Relaxed point defects in Ca2ZrO4 (Pbam)

Each is one defect in a periodic cell, named by the atoms that it adds and removes. Nearby atoms may have rearranged, and its site needn't be the most stable one. Unless it was free, the lattice is the bulk crystal's, which may come from another functional.

One interstitial Fe atom (Ca24FeO48Zr12, charge +2, atomic moments summing to 3.9 μB), loosely relaxed in r2SCAN:
85
Lattice="5.7163 -9.8525 0 5.7163 9.8525 0 5.7163 0 9.8665" pbc="T T T"
Ca 6.102 -6.694 0.004
Ca 5.343 -3.142 0.004
O 4.26 -0.324 0.169
O 1.469 0.341 0.171
O 7.785 -6.788 1.635
Zr 8.533 -4.866 1.638
O 3.658 -3.047 1.634
O 9.35 -2.973 1.635
O 6.506 -1.858 1.634
Zr 11.321 -0.082 1.635
Fe 2.865 0.009 1.634
Zr 5.839 0.101 1.635
O 10.654 1.877 1.635
O 5.014 2.017 1.634
O 7.811 2.99 1.635
Zr 8.627 4.882 1.632
O 6.43 7.853 1.635
O 4.259 -0.325 3.096
O 12.902 0.342 3.097
Ca 6.101 -6.692 3.265
O 9.858 -5.366 3.287
O 7.253 -4.456 3.284
Ca 11.002 -3.196 3.293
Ca 5.342 -3.141 3.265
Ca 8.176 -1.767 3.292
O 10.133 -0.426 3.316
O 7.028 0.443 3.316
Ca 8.984 1.783 3.291
Ca 3.352 2.072 3.336
Ca 6.159 3.213 3.292
O 9.902 4.475 3.284
O 7.307 5.382 3.288
Ca 8.093 7.799 3.336
O 7.772 -6.816 4.939
Zr 8.54 -4.881 4.938
O 9.351 -2.988 4.932
O 6.471 -1.89 4.907
O 12.203 -1.917 4.944
Zr 5.721 0.027 4.944
Zr 11.44 -0.008 4.945
O 4.958 1.936 4.944
O 10.689 1.908 4.907
O 7.809 3.006 4.932
Zr 8.62 4.899 4.946
O 9.389 6.833 4.938
O 9.886 -5.355 6.549
O 10.141 -0.407 6.54
O 7.019 0.425 6.54
O 7.27 5.375 6.55
Ca 8.964 -8.068 6.573
O 7.275 -4.479 6.586
Ca 11.056 -3.159 6.57
Ca 8.196 -1.767 6.563
Ca 13.912 -1.768 6.573
O 4.426 -0.408 6.595
O 12.735 0.425 6.596
Ca 8.964 1.786 6.563
Ca 6.105 3.179 6.571
Ca 11.821 3.177 6.566
O 9.89 4.495 6.587
Ca 11.056 6.691 6.566
O 10.69 -7.945 8.228
Zr 8.621 -4.953 8.196
O 9.389 -3.019 8.197
O 6.487 -1.918 8.19
O 12.187 -1.889 8.229
Zr 5.725 -0.009 8.193
Zr 11.434 0.027 8.193
O 10.674 1.936 8.191
O 7.772 3.037 8.197
O 13.526 3.007 8.203
Zr 8.54 4.972 8.19
O 9.351 6.865 8.203
Ca 8.092 -2.055 9.799
Ca 13.893 -1.766 9.844
O 15.849 -0.425 9.819
O 12.744 0.444 9.819
Ca 14.701 1.785 9.845
Ca 9.068 2.072 9.8
Ca 11.874 3.215 9.843
O 9.853 4.488 9.849
O 13.02 5.384 9.849
Ca 11.002 6.657 9.843
O 9.906 -5.379 9.852
O 12.974 -4.457 9.852

One interstitial Fe atom (Ca24FeO48Zr12, charge +4, atomic moments summing to 3.8 μB), loosely relaxed in r2SCAN:
85
Lattice="5.7163 -9.8525 0 5.7163 9.8525 0 5.7163 0 9.8665" pbc="T T T"
Ca 6.101 -6.675 0.023
O 4.175 -5.411 0.01
O 7.262 -4.452 0.01
Ca 5.334 -3.188 0.023
Ca 8.164 -1.802 0
Ca 8.988 1.792 0.001
O 4.135 4.478 0.001
O 7.298 5.364 0.001
O 4.111 -0.334 0.35
O 1.612 0.321 0.351
O 7.797 -6.8 1.654
Zr 8.534 -4.866 1.655
O 3.637 -3.063 1.654
O 9.371 -2.977 1.653
O 6.464 -1.861 1.653
Zr 11.285 -0.101 1.652
Fe 2.862 -0.005 1.663
Zr 5.868 0.091 1.652
O 10.688 1.851 1.653
O 4.958 1.977 1.653
O 7.779 2.967 1.653
Zr 8.617 4.856 1.651
O 6.475 7.864 1.653
O 7.322 -9.534 2.973
O 4.116 -0.329 2.975
Ca 6.1 -6.673 3.283
O 9.853 -5.375 3.306
O 7.26 -4.451 3.296
Ca 5.335 -3.188 3.283
Ca 11.005 -3.226 3.317
Ca 8.164 -1.802 3.306
O 10.138 -0.442 3.325
O 7.015 0.431 3.325
Ca 8.988 1.791 3.305
Ca 6.146 3.215 3.317
O 9.889 4.441 3.296
O 7.3 5.363 3.306
Ca 3.354 2.121 3.374
Ca 8.081 7.721 3.375
O 6.449 -1.892 4.913
O 10.701 1.883 4.913
O 7.758 -6.815 4.959
Zr 8.535 -4.881 4.958
O 9.355 -2.988 4.951
O 12.194 -1.909 4.952
Zr 11.336 -0.057 5.013
Zr 5.815 0.047 5.01
O 4.957 1.9 4.952
O 7.796 2.978 4.951
Zr 8.615 4.871 4.962
O 9.393 6.804 4.958
Ca 8.966 -8.046 6.577
O 9.872 -5.384 6.565
O 7.279 -4.478 6.607
Ca 11.054 -3.191 6.593
Ca 8.185 -1.812 6.594
Ca 13.901 -1.818 6.577
O 4.406 -0.425 6.583
O 10.128 -0.423 6.584
O 7.021 0.412 6.584
O 12.745 0.414 6.585
Ca 8.964 1.801 6.595
Ca 6.096 3.181 6.593
Ca 11.811 3.182 6.58
O 9.875 4.467 6.608
O 7.277 5.375 6.566
Ca 11.056 6.658 6.579
Zr 8.614 -4.98 8.214
O 9.392 -3.046 8.215
O 6.479 -1.907 8.222
Zr 5.611 -0.061 8.151
Zr 11.537 0.049 8.151
O 10.67 1.896 8.222
O 7.759 3.036 8.215
O 13.512 2.978 8.222
Zr 8.536 4.969 8.212
O 9.356 6.864 8.221
O 10.701 -7.972 8.259
O 12.166 -1.891 8.259
Ca 8.083 -2.125 9.801
O 15.854 -0.442 9.847
O 12.73 0.432 9.845
Ca 9.067 2.115 9.801
Ca 11.861 3.216 9.856
Ca 11.006 6.627 9.856

One interstitial Fe atom (Ca24FeO48Zr12, atomic moments summing to 2.1 μB), loosely relaxed in r2SCAN:
85
Lattice="5.7163 -9.8525 0 5.7163 9.8525 0 5.7163 0 9.8665" pbc="T T T"
Ca 6.101 -6.699 0.004
Ca 5.338 -3.149 0.004
Ca 8.174 -1.734 0.002
O 4.315 -0.365 0.015
O 1.408 0.37 0.015
Ca 8.982 1.738 0.003
O 7.766 -6.798 1.644
Zr 8.544 -4.89 1.643
O 3.674 -3.051 1.644
O 9.321 -2.988 1.644
O 6.479 -1.879 1.644
Zr 11.471 -0.054 1.645
Fe 2.861 0.003 1.645
Zr 5.685 0.058 1.643
O 10.677 1.883 1.644
O 5.045 2.03 1.644
O 7.834 2.993 1.644
Zr 8.612 4.894 1.645
O 6.394 7.826 1.644
Ca 6.101 -6.7 3.284
O 9.862 -5.364 3.293
O 7.251 -4.482 3.296
Ca 11 -3.176 3.299
Ca 5.339 -3.15 3.284
Ca 8.174 -1.734 3.285
O 4.316 -0.366 3.273
O 10.14 -0.437 3.31
O 7.015 0.441 3.309
O 12.841 0.37 3.273
Ca 8.982 1.738 3.285
Ca 3.318 1.958 3.319
Ca 6.155 3.18 3.299
O 9.906 4.485 3.296
O 7.292 5.367 3.292
Ca 8.122 7.898 3.319
Zr 8.55 -4.901 4.945
O 9.34 -2.996 4.937
O 6.489 -1.91 4.924
Zr 5.699 0.006 4.931
Zr 11.457 -0.004 4.931
O 10.666 1.914 4.924
O 7.816 3 4.937
Zr 8.605 4.905 4.943
O 9.381 6.828 4.95
O 7.775 -6.824 4.95
O 12.2 -1.937 4.956
O 4.957 1.94 4.955
Ca 8.964 -8.093 6.583
O 9.892 -5.353 6.562
O 7.264 -4.496 6.592
Ca 11.05 -3.151 6.576
Ca 8.192 -1.756 6.571
Ca 13.908 -1.755 6.583
O 4.411 -0.421 6.595
O 10.126 -0.421 6.56
O 7.029 0.424 6.559
O 12.745 0.425 6.595
Ca 8.963 1.758 6.571
Ca 6.106 3.154 6.577
Ca 11.822 3.155 6.578
O 9.889 4.5 6.592
O 7.266 5.356 6.563
Ca 11.05 6.701 6.578
O 10.667 -7.939 8.231
Zr 8.606 -4.947 8.208
O 9.381 -3.024 8.205
O 6.484 -1.938 8.199
O 12.205 -1.909 8.23
Zr 5.741 -0.004 8.223
Zr 11.414 0.008 8.222
O 10.672 1.941 8.199
O 7.775 3.028 8.205
O 13.532 3 8.217
Zr 8.55 4.952 8.212
O 9.34 6.857 8.217
Ca 8.122 -1.954 9.835
O 15.857 -0.437 9.844
O 12.732 0.441 9.844
Ca 9.034 1.958 9.835
O 9.905 -5.367 9.858
O 12.965 -4.481 9.859
Ca 11.871 3.18 9.855
O 9.863 4.489 9.862
O 13.011 5.367 9.862
Ca 11.001 6.676 9.855

One interstitial Fe atom (Ca24FeO48Zr12, charge -2), loosely relaxed in r2SCAN:
85
Lattice="5.7163 -9.8525 0 5.7163 9.8525 0 5.7163 0 9.8665" pbc="T T T"
O 4.178 -5.338 0.002
O 7.034 0.431 0.025
Ca 6.139 3.147 0
Ca 2.418 -1.582 0.098
O 7.771 -6.841 1.644
Zr 8.539 -4.913 1.647
O 3.618 -2.99 1.644
O 9.342 -3.009 1.644
O 6.501 -1.924 1.644
Zr 11.208 -0.218 1.644
Zr 5.667 -0.021 1.643
Fe 1.555 0.933 1.646
O 4.994 1.939 1.644
O 10.531 1.909 1.645
O 7.789 3.02 1.644
Zr 8.568 4.94 1.64
O 6.383 7.705 1.644
Ca 8.136 8.27 3.19
Ca 6.079 -6.774 3.305
O 9.869 -5.385 3.292
O 7.251 -4.477 3.292
Ca 11.055 -3.229 3.326
Ca 5.292 -3.114 3.289
Ca 8.182 -1.785 3.301
O 4.484 -0.493 3.337
O 7.033 0.429 3.262
Ca 8.955 1.745 3.305
Ca 3.327 1.821 3.306
Ca 6.14 3.146 3.288
O 9.887 4.516 3.287
O 7.253 5.289 3.303
O 10.056 -0.441 3.457
O 12.773 0.567 3.555
Zr 8.552 -4.91 4.936
O 6.529 -1.936 4.944
O 12.223 -1.927 4.931
Zr 5.753 -0.004 4.921
O 4.969 1.928 4.942
Zr 8.585 4.936 4.93
O 9.357 6.849 4.924
O 7.783 -6.817 4.955
O 9.358 -3.011 4.951
Zr 11.453 0.018 4.976
O 10.618 1.946 4.987
O 7.797 3.009 4.95
Ca 13.921 -1.763 6.548
O 4.412 -0.433 6.506
O 7.065 0.412 6.529
Ca 8.957 -8.096 6.556
O 9.885 -5.333 6.57
O 7.257 -4.485 6.589
Ca 11.045 -3.127 6.584
Ca 8.206 -1.762 6.607
O 10.128 -0.432 6.649
O 12.781 0.412 6.626
Ca 8.958 1.757 6.599
Ca 6.097 3.184 6.568
Ca 11.814 3.182 6.587
O 9.89 4.517 6.585
O 7.251 5.368 6.566
Ca 11.046 6.723 6.572
O 10.619 -7.907 8.167
Zr 8.586 -4.916 8.234
O 9.357 -3.003 8.231
O 6.507 -1.927 8.223
O 12.246 -1.934 8.212
Zr 5.738 0.017 8.179
Zr 11.468 -0.003 8.234
O 10.684 1.929 8.213
O 7.783 3.036 8.199
O 13.514 3.009 8.204
Zr 8.552 4.943 8.212
O 9.358 6.843 8.203
O 7.055 0.57 9.602
O 15.772 -0.439 9.697
O 10.199 -0.493 9.818
Ca 9.042 1.821 9.849
Ca 11.054 6.625 9.829
Ca 11.796 -6.777 9.85
O 12.972 -4.478 9.862
Ca 11.009 -3.115 9.866
Ca 13.899 -1.784 9.854
Ca 14.673 1.747 9.85
O 9.864 4.469 9.863
O 12.963 5.291 9.851

One interstitial Fe atom (Ca24FeO48Zr12, charge -1, atomic moments summing to 1.2 μB), loosely relaxed in r2SCAN:
85
Lattice="5.7163 -9.8525 0 5.7163 9.8525 0 5.7163 0 9.8665" pbc="T T T"
O 4.171 -5.329 0.004
O 7.25 -4.489 0.003
Ca 5.3 -3.117 0
O 7.036 0.431 0.016
Ca 6.144 3.152 0.001
Ca 2.43 -1.644 0.069
O 7.766 -6.859 1.644
Zr 8.547 -4.912 1.641
O 3.62 -2.988 1.644
O 9.345 -3.017 1.644
O 6.5 -1.926 1.644
Zr 11.12 -0.266 1.642
Zr 5.695 -0.011 1.645
Fe 1.555 0.886 1.647
O 4.991 1.941 1.644
O 10.552 1.88 1.644
O 7.795 3.021 1.644
Zr 8.566 4.94 1.65
O 6.381 7.724 1.643
Ca 8.146 8.206 3.219
Ca 6.063 -6.717 3.311
O 9.858 -5.391 3.291
O 7.254 -4.49 3.286
Ca 11.05 -3.23 3.33
Ca 5.3 -3.118 3.288
Ca 8.173 -1.792 3.303
O 4.467 -0.467 3.318
O 7.038 0.432 3.271
Ca 3.345 1.849 3.33
Ca 8.958 1.754 3.305
Ca 6.145 3.153 3.287
O 9.894 4.522 3.284
O 7.248 5.304 3.299
O 10.047 -0.448 3.459
O 12.8 0.526 3.512
Zr 8.552 -4.911 4.948
O 9.358 -3.016 4.949
O 6.521 -1.932 4.94
O 12.221 -1.915 4.933
Zr 5.747 -0.005 4.916
O 4.972 1.929 4.949
O 7.8 3.016 4.946
Zr 8.582 4.942 4.921
O 9.354 6.857 4.921
O 7.778 -6.817 4.956
Zr 11.456 0.023 4.982
O 10.638 1.945 4.969
O 4.42 -0.43 6.525
O 7.062 0.419 6.531
Ca 8.963 -8.084 6.569
O 9.884 -5.335 6.574
O 7.254 -4.483 6.59
Ca 11.046 -3.129 6.585
Ca 8.204 -1.761 6.597
Ca 13.92 -1.76 6.558
O 10.134 -0.43 6.629
O 12.779 0.421 6.623
Ca 8.962 1.767 6.586
Ca 6.099 3.182 6.565
Ca 11.814 3.183 6.591
O 9.879 4.518 6.58
O 7.258 5.367 6.564
Ca 11.046 6.724 6.57
O 10.639 -7.908 8.186
Zr 8.582 -4.911 8.225
O 9.354 -2.996 8.234
O 6.506 -1.915 8.223
O 12.237 -1.93 8.213
Zr 5.741 0.023 8.174
Zr 11.462 -0.003 8.236
O 10.687 1.93 8.206
O 7.778 3.035 8.2
O 13.517 3.015 8.209
Zr 8.552 4.941 8.213
O 9.358 6.837 8.205
O 7.08 0.527 9.647
O 15.762 -0.449 9.694
Ca 11.778 -6.717 9.845
O 10.184 -0.465 9.836
Ca 9.06 1.848 9.826
Ca 14.674 1.752 9.849
Ca 11.051 6.62 9.823
Ca 13.888 -1.793 9.852
O 9.862 4.46 9.865
O 12.971 5.302 9.856

One interstitial Fe atom (Ca24FeO48Zr12, charge +1, atomic moments summing to 3 μB), loosely relaxed in r2SCAN:
85
Lattice="5.7163 -9.8525 0 5.7163 9.8525 0 5.7163 0 9.8665" pbc="T T T"
O 1.423 0.401 0.045
O 4.292 -0.365 0.054
O 7.771 -6.787 1.633
Zr 8.544 -4.876 1.632
O 3.673 -3.048 1.636
O 9.353 -2.98 1.635
O 6.494 -1.878 1.635
Fe 2.864 0.009 1.635
Zr 11.414 -0.042 1.63
Zr 5.746 0.06 1.639
O 10.666 1.895 1.634
O 4.98 1.997 1.634
O 7.807 2.998 1.634
Zr 8.616 4.894 1.637
O 6.464 7.874 1.636
O 4.305 -0.384 3.224
O 12.868 0.382 3.216
Ca 6.097 -6.688 3.272
O 9.862 -5.365 3.285
O 7.259 -4.464 3.284
Ca 11.014 -3.17 3.286
Ca 5.347 -3.143 3.274
Ca 8.184 -1.743 3.28
O 10.151 -0.428 3.293
O 7.015 0.446 3.293
Ca 8.979 1.762 3.279
Ca 3.317 2.029 3.335
Ca 6.148 3.188 3.286
O 9.903 4.481 3.284
O 7.294 5.382 3.286
Ca 8.13 7.846 3.341
O 7.769 -6.811 4.944
Zr 8.548 -4.884 4.94
O 9.355 -2.988 4.924
O 6.492 -1.898 4.913
O 12.211 -1.92 4.941
Zr 5.689 0.006 4.926
Zr 11.471 0.009 4.928
O 4.951 1.937 4.938
O 10.673 1.914 4.911
O 7.806 3.005 4.924
Zr 8.612 4.902 4.936
O 9.39 6.828 4.946
O 10.136 -0.412 6.543
O 7.025 0.429 6.547
Ca 8.963 -8.077 6.578
O 9.892 -5.352 6.55
O 7.269 -4.482 6.585
Ca 11.057 -3.148 6.565
Ca 8.197 -1.758 6.558
Ca 13.914 -1.757 6.581
O 4.419 -0.411 6.589
O 12.741 0.43 6.592
Ca 8.962 1.775 6.555
Ca 6.104 3.164 6.563
Ca 11.82 3.166 6.571
O 9.889 4.501 6.585
O 7.271 5.37 6.551
Ca 11.057 6.706 6.572
O 10.669 -7.937 8.222
Zr 8.612 -4.951 8.195
O 9.391 -3.023 8.192
O 6.494 -1.919 8.197
O 12.204 -1.897 8.224
Zr 5.755 0.012 8.21
Zr 11.406 0.009 8.208
O 10.666 1.938 8.194
O 7.77 3.042 8.189
O 13.521 3.006 8.211
Zr 8.549 4.969 8.2
O 9.354 6.866 8.212
Ca 8.128 -2.011 9.801
O 15.861 -0.428 9.842
O 12.725 0.446 9.842
Ca 9.03 2.024 9.794
Ca 11.863 3.188 9.849
O 9.866 4.488 9.85
Ca 11.813 -6.692 9.861
O 9.901 -5.371 9.852
O 12.973 -4.463 9.851
Ca 11.063 -3.147 9.863
Ca 13.898 -1.744 9.857
Ca 14.692 1.761 9.856
O 13.014 5.383 9.85
Ca 11.013 6.683 9.85

One interstitial Fe atom (Ca24FeO48Zr12, charge +3, atomic moments summing to 2.9 μB), loosely relaxed in r2SCAN:
85
Lattice="5.7163 -9.8525 0 5.7163 9.8525 0 5.7163 0 9.8665" pbc="T T T"
Ca 6.108 -6.679 0.007
Ca 5.335 -3.156 0.007
O 4.146 -0.29 0.298
O 1.587 0.309 0.302
O 7.785 -6.767 1.635
Zr 8.532 -4.85 1.635
O 3.659 -3.068 1.635
O 9.342 -2.956 1.635
O 6.477 -1.835 1.635
Zr 11.322 -0.111 1.634
Fe 2.865 0.009 1.633
Zr 5.839 0.13 1.634
O 10.684 1.853 1.634
O 5.039 2.046 1.634
O 7.819 2.973 1.634
Zr 8.629 4.867 1.635
O 6.406 7.824 1.634
O 7.3 -9.544 2.967
O 4.141 -0.293 2.964
Ca 6.109 -6.678 3.263
O 9.852 -5.356 3.287
O 7.258 -4.437 3.288
Ca 5.336 -3.156 3.262
Ca 11 -3.213 3.294
Ca 8.165 -1.775 3.288
O 10.146 -0.428 3.318
O 7.019 0.447 3.314
Ca 8.997 1.795 3.289
Ca 3.363 2.1 3.319
Ca 6.161 3.23 3.293
O 9.901 4.454 3.288
O 7.308 5.373 3.287
Ca 8.081 7.769 3.32
O 7.773 -6.811 4.931
Zr 8.542 -4.875 4.942
O 9.352 -2.977 4.937
O 6.452 -1.877 4.901
O 12.202 -1.906 4.935
O 4.959 1.924 4.934
O 10.708 1.896 4.902
O 7.807 2.996 4.938
Zr 8.619 4.894 4.943
O 9.389 6.828 4.931
Zr 11.361 -0.043 4.991
Zr 5.805 0.063 4.982
O 9.887 -5.364 6.548
O 7.274 5.383 6.549
Ca 8.971 -8.039 6.555
O 7.274 -4.47 6.586
Ca 11.053 -3.171 6.576
Ca 8.189 -1.796 6.581
Ca 13.907 -1.794 6.556
O 4.419 -0.408 6.579
O 10.128 -0.409 6.555
O 7.027 0.425 6.556
O 12.747 0.427 6.581
Ca 8.969 1.812 6.58
Ca 6.106 3.19 6.577
Ca 11.823 3.19 6.559
O 9.886 4.488 6.588
Ca 11.054 6.68 6.559
Zr 11.513 0.061 8.147
O 10.709 -7.959 8.235
Zr 8.619 -4.959 8.193
O 9.388 -3.024 8.205
O 6.486 -1.907 8.201
O 12.168 -1.878 8.234
Zr 5.642 -0.047 8.153
O 10.675 1.925 8.2
O 7.772 3.043 8.205
O 13.525 2.996 8.198
Zr 8.541 4.977 8.194
O 9.352 6.874 8.198
O 9.901 -5.398 9.848
O 12.975 -4.436 9.85
Ca 8.081 -2.083 9.815
Ca 13.88 -1.777 9.847
O 15.858 -0.43 9.82
O 12.732 0.446 9.816
Ca 14.712 1.793 9.848
Ca 9.079 2.102 9.815
Ca 11.877 3.231 9.842
O 9.852 4.497 9.849
O 13.025 5.374 9.849
Ca 11 6.639 9.842
